Relaxed structures: P-3m1 Ta2C(0001) on Pnma Ru2Si(001)

10 cells of Ta2C(0001) on 4 of Ru2Si(001), with [1-100] along [100]; the film is strained by +3.2% and −2.1% in the plane and −0.2% along its normal. The learned potential PET-MAD placed the film on the substrate, for up to three pairs of terminations. DFT then relaxed up to 6 Å on each side of the interface, with the rest of the substrate held and the rest of the film rigid, and the same atoms of each slab alone.

The interface (30 C, 64 Ru, 32 Si and 60 Ta atoms), relaxed in r2SCAN+rVV10:
186
Lattice="0 5.2604 0 -16.0141 0 0 0 0 40.96" pbc="T T F"
Ru -13.012 4.013 6.696
Ru -9.009 4.013 6.696
Ru -5.005 4.013 6.696
Ru -1.002 4.013 6.696
Si -13.014 1.542 6.809
Si -9.01 1.542 6.809
Si -5.007 1.542 6.809
Si -1.003 1.542 6.809
Ru -15.011 5.18 7.473
Ru -11.007 5.18 7.473
Ru -7.003 5.18 7.473
Ru -3 5.18 7.473
Ru -15.016 2.482 7.97
Ru -11.012 2.482 7.97
Ru -7.009 2.482 7.97
Ru -3.005 2.482 7.97
Si -13.011 3.625 8.975
Si -9.008 3.625 8.975
Si -5.005 3.625 8.975
Si -1.001 3.625 8.975
Ru -13.012 0.874 9.151
Ru -9.008 0.874 9.151
Ru -5.005 0.874 9.151
Ru -1.002 0.874 9.151
Ru -15.013 4.379 10.032
Ru -11.01 4.379 10.032
Ru -7.006 4.379 10.032
Ru -3.003 4.379 10.032
Si -15.014 1.576 10.324
Si -11.01 1.576 10.324
Si -7.006 1.576 10.324
Si -3.003 1.576 10.324
Ru -13.013 2.708 11.2
Ru -9.009 2.708 11.2
Ru -5.006 2.708 11.2
Ru -1.002 2.708 11.2
Ru -13.011 0.074 11.727
Ru -9.008 0.074 11.727
Ru -5.004 0.074 11.727
Ru -1.001 0.074 11.727
Si -15.013 4.206 12.574
Si -11.01 4.206 12.574
Si -7.006 4.206 12.574
Si -3.003 4.206 12.574
Ru -15.013 1.753 12.812
Ru -11.01 1.753 12.812
Ru -7.006 1.753 12.812
Ru -3.003 1.753 12.812
Ru -13.011 3.508 13.78
Ru -9.008 3.508 13.78
Ru -5.004 3.508 13.78
Ru -1.001 3.508 13.78
Si -13.011 1.054 14.018
Si -9.008 1.054 14.018
Si -5.004 1.054 14.018
Si -1.001 1.054 14.018
Ru -15.013 5.186 14.865
Ru -11.01 5.186 14.865
Ru -7.006 5.186 14.865
Ru -3.003 5.186 14.865
Ru -15.055 2.594 15.395
Ru -11.01 2.582 15.382
Ru -6.966 2.594 15.395
Ru -3.003 2.615 15.388
Si -13.085 3.671 16.295
Si -8.936 3.671 16.295
Ru -13.028 0.809 16.446
Ru -8.992 0.809 16.446
Si -4.954 3.666 16.389
Si -1.053 3.666 16.39
Ru -4.993 0.837 16.453
Ru -1.014 0.837 16.453
Ru -11.011 4.359 17.429
Si -11.011 1.538 17.503
Si -15.017 1.591 17.542
Si -7.004 1.591 17.541
Si -3.004 1.669 17.524
Ru -15.084 4.407 17.576
Ru -6.938 4.408 17.575
Ru -3.005 4.45 17.641
Ru -12.976 2.61 18.506
Ru -9.047 2.609 18.506
Ru -5.089 2.514 18.741
Ru -0.92 2.513 18.741
Ru -12.924 5.221 19.108
Ru -9.098 5.217 19.109
Ru -5.08 4.992 19.702
Ru -0.93 4.99 19.701
Si -3.005 3.584 19.801
Ru -3.004 1.234 19.879
Si -14.751 3.804 19.889
Si -7.268 3.8 19.887
Si -11.013 3.938 19.894
Ru -14.894 1.328 20.019
Ru -7.13 1.326 20.019
Ru -11.011 1.423 19.968
Ta -4.621 2.431 21.801
Ta -1.397 2.432 21.804
Ta -12.637 5.138 21.902
Ta -9.396 5.139 21.903
Ta -15.807 5.09 22.035
Ta -6.224 5.09 22.035
Ta -3.009 5.08 22.003
Ta -14.222 2.471 22.117
Ta -11.016 2.52 22.144
Ta -7.81 2.47 22.115
C -4.615 0.709 23.215
C -1.402 0.709 23.216
C -3.009 3.276 23.181
C -14.204 0.703 23.313
C -11.016 0.706 23.276
C -7.828 0.703 23.312
C -15.834 3.312 23.256
C -6.198 3.311 23.255
C -12.618 3.385 23.286
C -9.414 3.385 23.286
Ta -3.009 1.556 24.439
Ta -15.854 1.564 24.498
Ta -12.615 1.58 24.513
Ta -9.417 1.58 24.513
Ta -6.178 1.564 24.497
Ta -14.214 4.214 24.524
Ta -11.016 4.236 24.519
Ta -7.818 4.214 24.524
Ta -4.598 4.175 24.459
Ta -1.42 4.175 24.459
Ta -14.218 2.383 26.929
Ta -11.016 2.383 26.929
Ta -7.813 2.383 26.929
Ta -4.61 2.383 26.929
Ta -1.407 2.383 26.929
Ta -15.82 5.013 26.929
Ta -12.617 5.013 26.929
Ta -9.414 5.013 26.929
Ta -6.211 5.013 26.929
Ta -3.009 5.013 26.929
C -14.219 0.629 28.177
C -11.016 0.629 28.177
C -7.813 0.629 28.177
C -4.611 0.629 28.177
C -1.408 0.629 28.177
C -15.82 3.259 28.177
C -12.617 3.259 28.177
C -9.415 3.259 28.177
C -6.212 3.259 28.177
C -3.009 3.259 28.177
Ta -15.82 1.506 29.426
Ta -12.618 1.506 29.426
Ta -9.415 1.506 29.426
Ta -6.212 1.506 29.426
Ta -3.009 1.506 29.426
Ta -14.219 4.136 29.426
Ta -11.016 4.136 29.426
Ta -7.813 4.136 29.426
Ta -4.611 4.136 29.426
Ta -1.408 4.136 29.426
Ta -14.218 2.33 31.837
Ta -11.015 2.33 31.837
Ta -7.812 2.33 31.837
Ta -4.609 2.33 31.837
Ta -1.406 2.33 31.837
Ta -15.819 4.96 31.837
Ta -12.616 4.96 31.837
Ta -9.413 4.96 31.837
Ta -6.21 4.96 31.837
Ta -3.008 4.96 31.837
C -14.217 0.573 33.075
C -11.015 0.573 33.075
C -7.812 0.573 33.075
C -4.609 0.573 33.075
C -1.406 0.573 33.075
C -15.819 3.204 33.075
C -12.616 3.204 33.075
C -9.413 3.204 33.075
C -6.21 3.204 33.075
C -3.008 3.204 33.075
Ta -15.822 1.454 34.332
Ta -12.619 1.454 34.332
Ta -9.416 1.454 34.332
Ta -6.214 1.454 34.332
Ta -3.011 1.454 34.332
Ta -14.221 4.085 34.332
Ta -11.018 4.085 34.332
Ta -7.815 4.085 34.332
Ta -4.612 4.085 34.332
Ta -1.409 4.085 34.332

The strained slab of P-3m1 Ta2C(0001) alone (30 C and 60 Ta atoms), relaxed in r2SCAN+rVV10:
90
Lattice="0 5.2604 0 -16.0141 0 0 0 0 25.6" pbc="T T F"
Ta -14.226 2.558 6.648
Ta -11.023 2.558 6.648
Ta -7.82 2.558 6.648
Ta -4.617 2.558 6.648
Ta -1.414 2.558 6.648
Ta -15.827 5.188 6.648
Ta -12.624 5.188 6.648
Ta -9.421 5.188 6.648
Ta -6.219 5.188 6.648
Ta -3.016 5.188 6.648
C -14.226 0.795 7.861
C -11.023 0.795 7.861
C -7.82 0.795 7.861
C -4.617 0.795 7.861
C -1.414 0.795 7.861
C -15.827 3.425 7.861
C -12.624 3.425 7.861
C -9.421 3.425 7.861
C -6.219 3.425 7.861
C -3.016 3.425 7.861
Ta -15.827 1.663 9.104
Ta -12.624 1.663 9.104
Ta -9.421 1.663 9.104
Ta -6.219 1.663 9.104
Ta -3.016 1.663 9.104
Ta -14.226 4.293 9.104
Ta -11.023 4.293 9.104
Ta -7.82 4.293 9.104
Ta -4.617 4.293 9.104
Ta -1.414 4.293 9.104
Ta -14.225 2.462 11.552
Ta -11.023 2.462 11.552
Ta -7.82 2.462 11.552
Ta -4.617 2.462 11.552
Ta -1.414 2.462 11.552
Ta -15.827 5.092 11.552
Ta -12.624 5.092 11.552
Ta -9.421 5.092 11.552
Ta -6.218 5.092 11.552
Ta -3.015 5.092 11.552
C -14.226 0.708 12.8
C -11.023 0.708 12.8
C -7.82 0.708 12.8
C -4.617 0.708 12.8
C -1.415 0.708 12.8
C -15.827 3.338 12.8
C -12.624 3.338 12.8
C -9.422 3.338 12.8
C -6.219 3.338 12.8
C -3.016 3.338 12.8
Ta -15.827 1.585 14.05
Ta -12.624 1.585 14.05
Ta -9.422 1.585 14.05
Ta -6.219 1.585 14.05
Ta -3.016 1.585 14.05
Ta -14.226 4.215 14.05
Ta -11.023 4.215 14.05
Ta -7.82 4.215 14.05
Ta -4.617 4.215 14.05
Ta -1.415 4.215 14.05
Ta -14.225 2.409 16.46
Ta -11.022 2.409 16.46
Ta -7.819 2.409 16.46
Ta -4.616 2.409 16.46
Ta -1.413 2.409 16.46
Ta -15.826 5.039 16.46
Ta -12.623 5.039 16.46
Ta -9.42 5.039 16.46
Ta -6.217 5.039 16.46
Ta -3.015 5.039 16.46
C -14.224 0.652 17.698
C -11.021 0.652 17.698
C -7.819 0.652 17.698
C -4.616 0.652 17.698
C -1.413 0.652 17.698
C -15.826 3.282 17.698
C -12.623 3.282 17.698
C -9.42 3.282 17.698
C -6.217 3.282 17.698
C -3.014 3.282 17.698
Ta -15.829 1.533 18.955
Ta -12.626 1.533 18.955
Ta -9.423 1.533 18.955
Ta -6.221 1.533 18.955
Ta -3.018 1.533 18.955
Ta -14.228 4.164 18.955
Ta -11.025 4.164 18.955
Ta -7.822 4.164 18.955
Ta -4.619 4.164 18.955
Ta -1.416 4.164 18.955
